Relaxed crystal structures

CsCu2Br3 (Cmcm), relaxed in HSEsol:
{"group": "Cmcm", "cell": {"a": 9.673, "b": 12.435, "c": 5.713}, "sites": [["Cs", "4c", 0, 0.1758, 0.25], ["Cu", "8e", 0.3541, 0, 0], ["Br", "4c", 0, 0.6211, 0.25], ["Br", "8g", 0.2194, 0.8827, 0.25]]}

CaCu2TeBr2 (P-3m1), relaxed in HSEsol:
{"group": "P-3m1", "cell": {"a": 4.248, "c": 20.532}, "sites": [["Te", "2d", "1/3", "2/3", 0.1001], ["Cu", "2c", 0, 0, 0.0643], ["Cu", "2d", "2/3", "1/3", 0.0271], ["Br", "2d", "2/3", "1/3", 0.2663], ["Ca", "2c", 0, 0, 0.3406], ["Br", "2d", "1/3", "2/3", 0.4149]]}

CaCu2TeBr2 (P21/c), relaxed in HSEsol:
{"group": "P2_1/c", "cell": {"a": 20.522, "b": 4.337, "c": 7.254, "beta": 91.29}, "sites": [["Cu", "4e", 0.0625, 0.0643, -0.0224], ["Cu", "4e", 0.0238, 0.9354, 0.3229], ["Te", "4e", 0.0999, 0.9449, 0.6423], ["Br", "4e", 0.2671, 0.001, 0.3303], ["Ca", "4e", 0.3411, -0.0005, -0.0013], ["Br", "4e", 0.4151, 0.0002, 0.6672]]}

CaCu2TeBr2 (C2/m), relaxed in HSEsol:
{"group": "C2/m", "cell": {"a": 7.387, "b": 4.233, "c": 20.538, "beta": 90.47}, "sites": [["Cu", "4i", 0.9908, 0, 0.0641], ["Cu", "4i", 0.6605, 0, 0.0272], ["Te", "4i", 0.3232, 0, 0.1], ["Br", "4i", 0.6611, 0, 0.2661], ["Ca", "4i", 0.9955, 0, 0.3403], ["Br", "4i", 0.3299, 0, 0.4146]]}

CaCu2TeBr2 (P-3m1), relaxed in HSEsol:
{"group": "P-3m1", "cell": {"a": 4.247, "c": 40.936}, "sites": [["Te", "2d", "2/3", "1/3", 0.0397], ["Cu", "2c", 0, 0, 0.0579], ["Cu", "2d", "1/3", "2/3", 0.0764], ["Cu", "2d", "2/3", "1/3", 0.1036], ["Cu", "2c", 0, 0, 0.1222], ["Te", "2d", "1/3", "2/3", 0.1402], ["Br", "2d", "2/3", "1/3", 0.2234], ["Ca", "2c", 0, 0, 0.2607], ["Br", "2d", "1/3", "2/3", 0.298], ["Br", "2d", "2/3", "1/3", 0.383], ["Ca", "2c", 0, 0, 0.4203], ["Br", "2d", "1/3", "2/3", 0.4576]]}

CaCu2TeBr2 (P-3m1), relaxed in HSEsol:
{"group": "P-3m1", "cell": {"a": 4.235, "c": 21.13}, "sites": [["Te", "2c", 0, 0, 0.1056], ["Cu", "2d", "1/3", "2/3", 0.0639], ["Cu", "2d", "2/3", "1/3", 0.0587], ["Br", "2d", "2/3", "1/3", 0.2721], ["Ca", "2c", 0, 0, 0.3446], ["Br", "2d", "1/3", "2/3", 0.4171]]}
